Relaxed structures: P63/mmc Ti2AlC(0001) on P63/mmc BN(0001)

9 cells of Ti2AlC(0001) on 13 of BN(0001), with [2-1-10] along [7-5-20]; the film is strained by −1.5% and −1.5% in the plane and +0.8% along its normal. The learned potential PET-MAD placed the film on the substrate, for up to three pairs of terminations. DFT then relaxed up to 6 Å on each side of the interface, with the rest of the substrate held and the rest of the film rigid, and the same atoms of each slab alone.

The strained slab of P63/mmc Ti2AlC(0001) alone (18 Al, 18 C and 36 Ti atoms), relaxed in r2SCAN+rVV10:
72
Lattice="-2.5023 8.6682 0 -6.2557 -6.5011 0 0 0 25.6" pbc="T T F"
Ti -5.823 -2.893 7.082
Ti -3.738 -0.725 7.082
Ti -6.657 -0.003 7.082
Ti -1.652 1.442 7.082
Ti -4.572 2.164 7.082
Ti -7.491 2.886 7.082
Ti -2.487 4.331 7.082
Ti -5.405 5.053 7.082
Ti -3.321 7.22 7.082
C -4.572 -4.098 8.22
C -2.487 -1.931 8.221
C -5.406 -1.209 8.221
C -0.402 0.236 8.221
C -3.321 0.958 8.221
C -6.24 1.68 8.221
C -1.236 3.125 8.221
C -4.155 3.847 8.221
C -2.07 6.014 8.221
Ti -6.24 -4.58 9.4
Ti -4.155 -2.413 9.4
Ti -7.074 -1.691 9.4
Ti -2.07 -0.246 9.4
Ti -4.989 0.476 9.4
Ti -7.908 1.199 9.4
Ti -2.904 2.643 9.4
Ti -5.823 3.366 9.4
Ti -3.738 5.533 9.4
Al -5.825 -2.899 11.68
Al -3.74 -0.732 11.68
Al -6.659 -0.009 11.68
Al -1.654 1.435 11.68
Al -4.574 2.158 11.68
Al -7.493 2.88 11.68
Al -2.488 4.325 11.68
Al -5.408 5.047 11.68
Al -3.322 7.214 11.68
Ti -6.24 -4.584 13.939
Ti -4.155 -2.417 13.939
Ti -7.074 -1.694 13.939
Ti -2.07 -0.25 13.939
Ti -4.989 0.473 13.939
Ti -7.908 1.195 13.939
Ti -2.904 2.64 13.939
Ti -5.823 3.362 13.939
Ti -3.738 5.529 13.939
C -4.571 -4.102 15.098
C -2.486 -1.935 15.098
C -5.405 -1.213 15.098
C -0.4 0.232 15.098
C -3.32 0.954 15.098
C -6.239 1.676 15.098
C -1.234 3.121 15.098
C -4.154 3.843 15.098
C -2.069 6.011 15.098
Ti -5.821 -2.898 16.272
Ti -3.736 -0.731 16.272
Ti -6.655 -0.009 16.272
Ti -1.651 1.436 16.272
Ti -4.57 2.158 16.272
Ti -7.49 2.881 16.272
Ti -2.485 4.325 16.272
Ti -5.404 5.048 16.272
Ti -3.319 7.215 16.272
Al -6.235 -4.583 18.521
Al -4.149 -2.416 18.521
Al -7.069 -1.693 18.521
Al -2.064 -0.249 18.521
Al -4.983 0.474 18.521
Al -7.903 1.196 18.521
Al -2.898 2.641 18.521
Al -5.818 3.363 18.521
Al -3.732 5.53 18.521

The interface (18 Al, 78 B, 18 C, 78 N and 36 Ti atoms), relaxed in r2SCAN+rVV10:
228
Lattice="-2.5023 8.6682 0 -6.2557 -6.5011 0 0 0 44.8" pbc="T T F"
B -6.239 -5.056 6.539
N -6.239 -3.612 6.538
N -3.737 -3.611 6.538
B -4.988 -2.889 6.539
N -7.49 -1.444 6.538
N -4.988 -1.444 6.538
N -2.486 -1.444 6.538
B -6.239 -0.722 6.539
B -3.737 -0.722 6.539
B -1.234 -0.722 6.539
N -6.239 0.723 6.538
N -3.737 0.723 6.538
N -1.235 0.723 6.538
B -7.49 1.445 6.539
B -4.988 1.445 6.539
B -2.486 1.445 6.539
N -7.49 2.89 6.538
N -4.988 2.89 6.538
N -2.486 2.89 6.538
B -6.239 3.612 6.539
B -3.737 3.612 6.539
B -1.235 3.612 6.539
N -3.737 5.057 6.538
B -4.988 5.779 6.539
B -2.486 5.779 6.539
N -2.486 7.224 6.538
N -6.266 -5.066 9.862
B -6.265 -3.621 9.862
B -3.763 -3.621 9.862
N -5.014 -2.898 9.862
B -7.516 -1.454 9.862
B -5.014 -1.454 9.862
B -2.512 -1.454 9.862
N -6.266 -0.732 9.862
N -3.763 -0.732 9.862
N -1.261 -0.732 9.862
B -6.265 0.713 9.862
B -3.763 0.713 9.862
B -1.261 0.713 9.862
N -7.517 1.436 9.862
N -5.014 1.436 9.862
N -2.512 1.436 9.862
B -7.516 2.88 9.862
B -5.014 2.88 9.862
B -2.512 2.88 9.862
N -6.266 3.603 9.862
N -3.763 3.603 9.862
N -1.261 3.603 9.862
B -3.763 5.047 9.862
N -5.014 5.77 9.862
N -2.512 5.77 9.862
B -2.512 7.214 9.862
B -6.256 -5.056 13.23
N -6.256 -3.612 13.23
N -3.753 -3.612 13.23
B -5.005 -2.889 13.23
N -7.507 -1.445 13.23
N -5.005 -1.445 13.23
N -2.502 -1.445 13.23
B -6.256 -0.722 13.23
B -3.753 -0.722 13.23
B -1.251 -0.722 13.23
N -6.256 0.722 13.23
N -3.753 0.722 13.23
N -1.251 0.722 13.23
B -7.507 1.445 13.23
B -5.005 1.445 13.23
B -2.502 1.445 13.23
N -7.507 2.889 13.23
N -5.005 2.889 13.23
N -2.502 2.889 13.23
B -6.256 3.612 13.23
B -3.753 3.612 13.23
B -1.251 3.612 13.23
N -3.753 5.056 13.23
B -5.005 5.779 13.23
B -2.502 5.779 13.23
N -2.502 7.223 13.23
N -6.256 -5.056 16.466
B -6.256 -3.612 16.466
B -3.753 -3.612 16.466
N -5.005 -2.889 16.466
B -7.507 -1.445 16.466
B -5.005 -1.445 16.466
B -2.502 -1.445 16.466
N -6.256 -0.722 16.466
N -3.753 -0.722 16.466
N -1.251 -0.722 16.466
B -6.256 0.722 16.466
B -3.753 0.722 16.466
B -1.251 0.722 16.466
N -7.507 1.445 16.466
N -5.005 1.445 16.466
N -2.502 1.445 16.466
B -7.507 2.889 16.466
B -5.005 2.889 16.466
B -2.502 2.889 16.466
N -6.256 3.612 16.466
N -3.753 3.612 16.466
N -1.251 3.612 16.466
B -3.753 5.056 16.466
N -5.005 5.779 16.466
N -2.502 5.779 16.466
B -2.502 7.223 16.466
B -6.257 -5.054 19.778
N -6.257 -3.609 19.778
N -3.755 -3.609 19.777
B -5.006 -2.887 19.779
N -7.508 -1.442 19.779
N -5.005 -1.442 19.78
N -2.503 -1.442 19.778
B -6.257 -0.72 19.779
B -3.754 -0.719 19.779
B -1.252 -0.72 19.778
N -6.257 0.725 19.779
N -3.754 0.725 19.779
N -1.252 0.725 19.778
B -7.508 1.448 19.779
B -5.005 1.448 19.779
B -2.503 1.448 19.778
N -7.508 2.892 19.778
N -5.006 2.892 19.777
N -2.503 2.892 19.777
B -6.257 3.615 19.778
B -3.755 3.615 19.777
B -1.252 3.615 19.778
N -3.754 5.059 19.777
B -5.006 5.782 19.778
B -2.503 5.782 19.778
N -2.503 7.226 19.778
N -6.266 -5.054 23.07
B -6.267 -3.61 23.078
B -3.764 -3.611 23.069
N -5.016 -2.888 23.081
B -7.519 -1.443 23.083
B -5.015 -1.444 23.092
B -2.512 -1.444 23.073
N -6.267 -0.721 23.097
N -3.764 -0.722 23.087
N -1.262 -0.721 23.068
B -6.266 0.725 23.089
B -3.763 0.724 23.083
B -1.262 0.724 23.072
N -7.517 1.447 23.078
N -5.014 1.447 23.083
N -2.513 1.446 23.071
B -7.517 2.892 23.072
B -5.015 2.892 23.068
B -2.514 2.891 23.069
N -6.266 3.613 23.063
N -3.764 3.614 23.057
N -1.263 3.614 23.076
B -3.764 5.058 23.061
N -5.015 5.78 23.06
N -2.513 5.781 23.07
B -2.513 7.226 23.073
Al -5.535 -3.445 26.845
Al -3.455 -1.272 26.845
Al -6.373 -0.558 26.843
Al -1.369 0.891 26.846
Al -4.292 1.612 26.845
Al -7.21 2.33 26.845
Al -2.198 3.776 26.846
Al -5.122 4.502 26.846
Al -3.037 6.667 26.846
Ti -5.124 -1.765 29.081
Ti -3.039 0.403 29.081
Ti -5.958 1.124 29.081
Ti -0.953 2.569 29.081
Ti -3.872 3.291 29.08
Ti -6.792 4.013 29.081
Ti -1.787 5.459 29.081
Ti -4.707 6.182 29.08
Ti -2.622 8.348 29.082
C -5.958 -5.136 30.254
C -3.873 -2.969 30.253
C -6.792 -2.247 30.254
C -1.788 -0.802 30.254
C -4.707 -0.08 30.254
C -7.626 0.642 30.254
C -2.622 2.087 30.254
C -5.541 2.809 30.253
C -3.456 4.977 30.253
Ti -5.541 -3.451 31.402
Ti -3.456 -1.284 31.402
Ti -6.375 -0.561 31.402
Ti -1.371 0.883 31.402
Ti -4.29 1.606 31.402
Ti -7.209 2.328 31.402
Ti -2.205 3.773 31.402
Ti -5.124 4.495 31.401
Ti -3.039 6.662 31.402
Al -5.126 -1.771 33.694
Al -3.041 0.396 33.694
Al -5.961 1.118 33.694
Al -0.956 2.563 33.694
Al -3.875 3.285 33.694
Al -6.795 4.008 33.694
Al -1.79 5.452 33.694
Al -4.709 6.175 33.694
Al -2.624 8.342 33.694
Ti -5.539 -3.456 35.962
Ti -3.454 -1.289 35.962
Ti -6.373 -0.567 35.962
Ti -1.368 0.878 35.962
Ti -4.288 1.6 35.962
Ti -7.207 2.322 35.962
Ti -2.203 3.767 35.962
Ti -5.122 4.489 35.962
Ti -3.037 6.657 35.962
C -5.955 -5.143 37.12
C -3.87 -2.976 37.12
C -6.789 -2.253 37.12
C -1.784 -0.809 37.12
C -4.704 -0.086 37.12
C -7.623 0.636 37.12
C -2.619 2.081 37.12
C -5.538 2.803 37.12
C -3.453 4.97 37.12
Ti -5.122 -1.772 38.293
Ti -3.037 0.395 38.293
Ti -5.956 1.117 38.293
Ti -0.952 2.562 38.293
Ti -3.871 3.284 38.293
Ti -6.79 4.006 38.293
Ti -1.786 5.451 38.293
Ti -4.705 6.173 38.293
Ti -2.62 8.341 38.293

The strained slab of P63/mmc Ti2AlC(0001) alone (18 Al, 18 C and 36 Ti atoms), relaxed in r2SCAN+rVV10:
72
Lattice="-2.5023 8.6682 0 -6.2557 -6.5011 0 0 0 25.6" pbc="T T F"
Al -5.541 -3.442 7.076
Al -3.456 -1.274 7.076
Al -6.375 -0.552 7.076
Al -1.37 0.892 7.076
Al -4.29 1.615 7.076
Al -7.209 2.337 7.076
Al -2.204 3.782 7.076
Al -5.124 4.504 7.076
Al -3.039 6.671 7.076
Ti -5.126 -1.761 9.315
Ti -3.041 0.406 9.315
Ti -5.96 1.129 9.315
Ti -0.955 2.573 9.315
Ti -3.875 3.296 9.315
Ti -6.794 4.018 9.315
Ti -1.79 5.463 9.315
Ti -4.709 6.185 9.315
Ti -2.624 8.352 9.315
C -5.96 -5.132 10.486
C -3.875 -2.965 10.486
C -6.794 -2.243 10.486
C -1.79 -0.798 10.486
C -4.709 -0.076 10.486
C -7.628 0.647 10.486
C -2.624 2.091 10.486
C -5.543 2.814 10.486
C -3.458 4.981 10.486
Ti -5.543 -3.446 11.634
Ti -3.458 -1.279 11.634
Ti -6.377 -0.557 11.634
Ti -1.373 0.888 11.634
Ti -4.292 1.61 11.634
Ti -7.211 2.332 11.634
Ti -2.207 3.777 11.634
Ti -5.126 4.5 11.634
Ti -3.041 6.667 11.634
Al -5.129 -1.763 13.921
Al -3.044 0.404 13.921
Al -5.963 1.126 13.921
Al -0.959 2.571 13.921
Al -3.878 3.293 13.921
Al -6.797 4.016 13.921
Al -1.793 5.46 13.921
Al -4.712 6.183 13.921
Al -2.627 8.35 13.921
Ti -5.542 -3.449 16.19
Ti -3.456 -1.282 16.19
Ti -6.376 -0.559 16.19
Ti -1.371 0.886 16.19
Ti -4.29 1.608 16.19
Ti -7.21 2.33 16.19
Ti -2.205 3.775 16.19
Ti -5.125 4.497 16.19
Ti -3.039 6.664 16.19
C -5.958 -5.135 17.348
C -3.873 -2.968 17.348
C -6.792 -2.246 17.348
C -1.787 -0.801 17.348
C -4.707 -0.079 17.348
C -7.626 0.644 17.348
C -2.621 2.089 17.348
C -5.541 2.811 17.348
C -3.455 4.978 17.348
Ti -5.125 -1.765 18.52
Ti -3.04 0.402 18.52
Ti -5.959 1.125 18.52
Ti -0.954 2.569 18.52
Ti -3.874 3.292 18.52
Ti -6.793 4.014 18.52
Ti -1.788 5.459 18.52
Ti -4.708 6.181 18.52
Ti -2.623 8.348 18.52
